Relaxed structures: Ag(111) on Ta2C(01−11) (anti-CdI2 structure)

The metal film is strained to fit the substrate, and the learned potential PET-MAD placed it. DFT then relaxed the substrate's upper half and the film's two nearest planes, with the rest of the film rigid.

The strained film alone (56 Ag atoms), relaxed in r2SCAN+rVV10:
56
Lattice="1.5514 5.6171 0 -17.0655 5.6171 0 0 0 27.8412" pbc="T T F"
Ag -12.551 7.775 15.241
Ag -1.284 0.559 15.267
Ag -3.369 2.533 15.266
Ag -0.496 3.361 15.271
Ag -8.372 3.711 15.269
Ag -5.504 4.524 15.273
Ag -13.328 4.972 15.274
Ag -2.617 5.345 15.277
Ag -10.461 5.737 15.28
Ag -7.608 6.526 15.275
Ag -15.445 6.982 15.252
Ag -4.75 7.328 15.266
Ag -9.681 8.54 15.264
Ag -14.664 9.795 15.278
Ag -0.026 1.695 17.563
Ag -5.037 2.863 17.564
Ag -2.134 3.703 17.569
Ag -10.015 4.096 17.57
Ag 0.745 4.506 17.567
Ag -7.135 4.895 17.575
Ag -14.99 5.314 17.566
Ag -4.253 5.668 17.557
Ag -12.113 6.115 17.571
Ag -1.358 6.515 17.569
Ag -9.239 6.907 17.581
Ag -6.356 7.702 17.564
Ag -14.211 8.118 17.559
Ag -11.34 8.92 17.559
Ag -1.702 2.06 19.867
Ag -6.689 3.264 19.867
Ag -3.808 4.066 19.867
Ag -11.675 4.468 19.867
Ag -0.926 4.869 19.867
Ag -8.794 5.27 19.867
Ag -16.662 5.671 19.867
Ag -5.913 6.073 19.867
Ag -13.781 6.474 19.867
Ag -3.032 6.875 19.867
Ag -10.9 7.276 19.867
Ag -8.019 8.079 19.867
Ag -15.886 8.48 19.867
Ag -13.005 9.282 19.867
Ag -1.259 0.455 22.22
Ag -3.364 2.461 22.22
Ag -0.483 3.264 22.22
Ag -8.351 3.665 22.22
Ag -5.47 4.468 22.22
Ag -13.338 4.869 22.22
Ag -2.589 5.27 22.22
Ag -10.456 5.671 22.22
Ag -7.575 6.474 22.22
Ag -15.443 6.875 22.22
Ag -4.694 7.276 22.22
Ag -12.562 7.677 22.22
Ag -9.681 8.48 22.22
Ag -14.667 9.683 22.22

The substrate's slab alone (24 C and 48 Ta atoms), relaxed in r2SCAN+rVV10:
72
Lattice="1.5514 5.6171 0 -17.0655 5.6171 0 0 0 27.8412" pbc="T T F"
C -6.205 2.546 5.5
C -3.103 2.546 5.5
C 0 2.546 5.5
C -13.962 8.163 5.5
C -10.86 8.163 5.5
C -7.757 8.163 5.5
Ta -1.551 1.054 5.564
Ta -15.514 6.671 5.564
Ta -12.411 6.671 5.564
Ta -9.308 6.671 5.564
Ta -6.205 6.671 5.564
Ta -3.102 6.671 5.564
Ta -10.86 4.025 5.847
Ta -7.757 4.025 5.847
Ta -4.654 4.025 5.847
Ta -1.551 4.025 5.847
Ta -15.514 9.642 5.847
Ta -12.411 9.642 5.847
Ta -6.206 2.325 7.819
Ta -3.103 2.325 7.819
Ta 0 2.325 7.819
Ta -13.963 7.942 7.819
Ta -10.86 7.942 7.819
Ta -7.757 7.942 7.819
C -10.86 3.856 7.987
C -7.757 3.856 7.987
C -4.654 3.856 7.987
C -1.551 3.856 7.987
C -15.514 9.473 7.987
C -12.411 9.473 7.987
Ta -15.514 5.385 8.175
Ta -12.411 5.385 8.175
Ta -9.309 5.385 8.175
Ta -6.206 5.385 8.175
Ta -3.103 5.385 8.175
Ta 0 5.385 8.175
Ta -10.86 3.613 10.16
Ta -7.757 3.613 10.16
Ta -4.654 3.613 10.16
Ta -1.551 3.613 10.16
Ta -15.514 9.23 10.16
Ta -12.411 9.23 10.16
C -15.514 5.142 10.347
C -12.411 5.142 10.347
C -9.308 5.142 10.347
C -6.206 5.142 10.347
C -3.103 5.142 10.347
C 0 5.142 10.347
Ta -3.103 1.056 10.515
Ta 0 1.056 10.515
Ta -13.962 6.674 10.515
Ta -10.86 6.674 10.515
Ta -7.757 6.674 10.515
Ta -4.654 6.674 10.515
Ta -12.411 4.973 12.488
Ta -9.308 4.973 12.488
Ta -6.205 4.973 12.488
Ta -3.103 4.973 12.488
Ta 0 4.973 12.488
Ta -13.962 10.591 12.488
C 0 0.836 12.835
Ta -4.654 2.328 12.77
Ta -1.551 2.328 12.77
C -13.963 6.453 12.835
C -10.86 6.453 12.835
C -7.757 6.453 12.835
C -4.654 6.453 12.835
C -1.551 6.453 12.835
Ta -15.514 7.945 12.77
Ta -12.411 7.945 12.77
Ta -9.309 7.945 12.77
Ta -6.206 7.945 12.77

The strained film alone (56 Ag atoms), relaxed in r2SCAN+rVV10:
56
Lattice="1.5514 5.6171 0 -17.0655 5.6171 0 0 0 27.8412" pbc="T T F"
Ag -3.445 2.359 15.241
Ag -0.564 3.162 15.241
Ag -8.432 3.563 15.241
Ag -5.55 4.365 15.241
Ag -13.418 4.766 15.241
Ag -2.669 5.168 15.241
Ag -10.537 5.569 15.241
Ag 0.212 5.97 15.241
Ag -7.656 6.371 15.241
Ag -15.524 6.773 15.241
Ag -4.775 7.174 15.241
Ag -12.643 7.575 15.241
Ag -9.761 8.377 15.241
Ag -14.748 9.581 15.241
Ag -0.112 1.512 17.538
Ag -5.099 2.716 17.538
Ag -2.217 3.518 17.538
Ag -10.085 3.919 17.538
Ag 0.664 4.321 17.538
Ag -7.204 4.722 17.538
Ag -15.072 5.123 17.538
Ag -4.323 5.524 17.538
Ag -12.191 5.926 17.538
Ag -1.442 6.327 17.538
Ag -9.31 6.728 17.538
Ag -6.428 7.53 17.538
Ag -14.296 7.932 17.538
Ag -11.415 8.734 17.538
Ag -1.783 1.883 19.833
Ag -6.769 3.086 19.833
Ag -3.888 3.889 19.833
Ag -11.756 4.29 19.833
Ag -1.007 4.691 19.833
Ag -8.875 5.093 19.833
Ag -5.994 5.895 19.833
Ag -13.862 6.296 19.833
Ag -3.112 6.697 19.833
Ag -10.98 7.099 19.833
Ag -8.099 7.901 19.833
Ag -15.967 8.302 19.833
Ag -13.086 9.105 19.833
Ag -15.191 11.111 19.833
Ag -3.445 2.284 22.186
Ag -0.564 3.086 22.186
Ag -8.432 3.488 22.186
Ag -5.55 4.29 22.186
Ag -13.418 4.691 22.186
Ag -2.669 5.093 22.186
Ag -10.537 5.494 22.186
Ag 0.212 5.895 22.186
Ag -7.656 6.296 22.186
Ag -15.524 6.697 22.186
Ag -4.775 7.099 22.186
Ag -12.643 7.5 22.186
Ag -9.761 8.302 22.186
Ag -14.748 9.506 22.186
